Relaxed structures from a DFT study of the aqueous cleavage of the Ga-Sb bond of GaCl2(H2O)-SbH2 (a cluster model of GaSb) by acid hydrolysis with H3O⁺; 3 further explicit waters, hydrolysis

They can include metastable forms and fragments. Learned potentials proposed many of the starting structures.

The reactants' complex (2 Cl, 1 Ga, 13 H, 5 O and 1 Sb atoms, charge +1, singlet), relaxed in B3LYP-D4 in a continuum of water:
22
pbc="F F F"
O 1.621 0.485 -0.49
Ga 1.077 -1 -1.724
Cl -0.802 -0.112 -2.662
Cl 2.649 -0.782 -3.316
Sb 0.939 -3.229 -0.341
O -1.123 1.181 1.408
O 0.039 2.679 -0.422
O -2.516 -0.455 0.06
O 0.992 -0.229 2.048
H 1.112 1.335 -0.578
H 1.511 0.212 0.46
H -0.402 -2.608 0.541
H -0.109 -3.915 -1.518
H -0.74 1.824 0.73
H -1.719 0.509 0.879
H -0.338 0.649 1.756
H 0.422 3.523 -0.132
H -0.498 2.887 -1.205
H -2.339 -1.357 0.378
H -2.102 -0.423 -0.828
H 0.802 -1.18 2.129
H 1.524 0.006 2.826

The products' complex (2 Cl, 1 Ga, 13 H, 5 O and 1 Sb atoms, charge +1, singlet), relaxed in B3LYP-D4 in a continuum of water:
22
pbc="F F F"
O -1.383 1.741 0.211
Ga -1.285 0.555 1.723
Cl -0.02 1.439 3.258
Cl -3.342 0.113 2.292
Sb 2.062 1.284 -0.8
O -0.656 -1.402 -1.532
O -2.512 0.612 -1.736
O -0.49 -1.039 1.059
O 1.911 -1.617 1.779
H -1.874 1.332 -0.619
H -0.494 2.006 -0.108
H 3.176 0.742 0.39
H 2.152 -0.208 -1.647
H 3.318 1.968 -1.748
H 0.204 -1.16 -1.918
H -0.825 -2.314 -1.822
H -1.908 -0.161 -1.842
H -2.466 1.104 -2.572
H 0.466 -1.25 1.353
H -0.56 -1.2 0.064
H 2.005 -1.621 2.746
H 2.52 -0.924 1.471

An intermediate (2 Cl, 1 Ga, 13 H, 5 O and 1 Sb atoms, charge +1, singlet), relaxed in B3LYP-D4 in a continuum of water:
22
pbc="F F F"
O 0.867 1.144 -1.298
Ga 0.135 -0.353 -2.241
Cl -1.822 0.309 -3.005
Cl 1.571 -0.769 -3.866
Sb -0.029 -2.429 -0.609
O -1.847 0.462 1.259
O -0.869 2.622 -0.093
O 0.582 -0.311 2.386
O 2.45 0.422 0.58
H 1.54 0.885 -0.565
H 0.178 1.759 -0.86
H -0.108 -3.895 -1.422
H 1.269 -2.61 0.434
H -1.376 -2.45 0.388
H -2.123 -0.217 0.621
H -2.591 0.544 1.877
H -1.527 3 -0.697
H -1.346 1.924 0.417
H 0.568 -1.28 2.437
H -0.297 -0.066 2.014
H 1.806 0.157 1.292
H 2.969 1.151 0.953
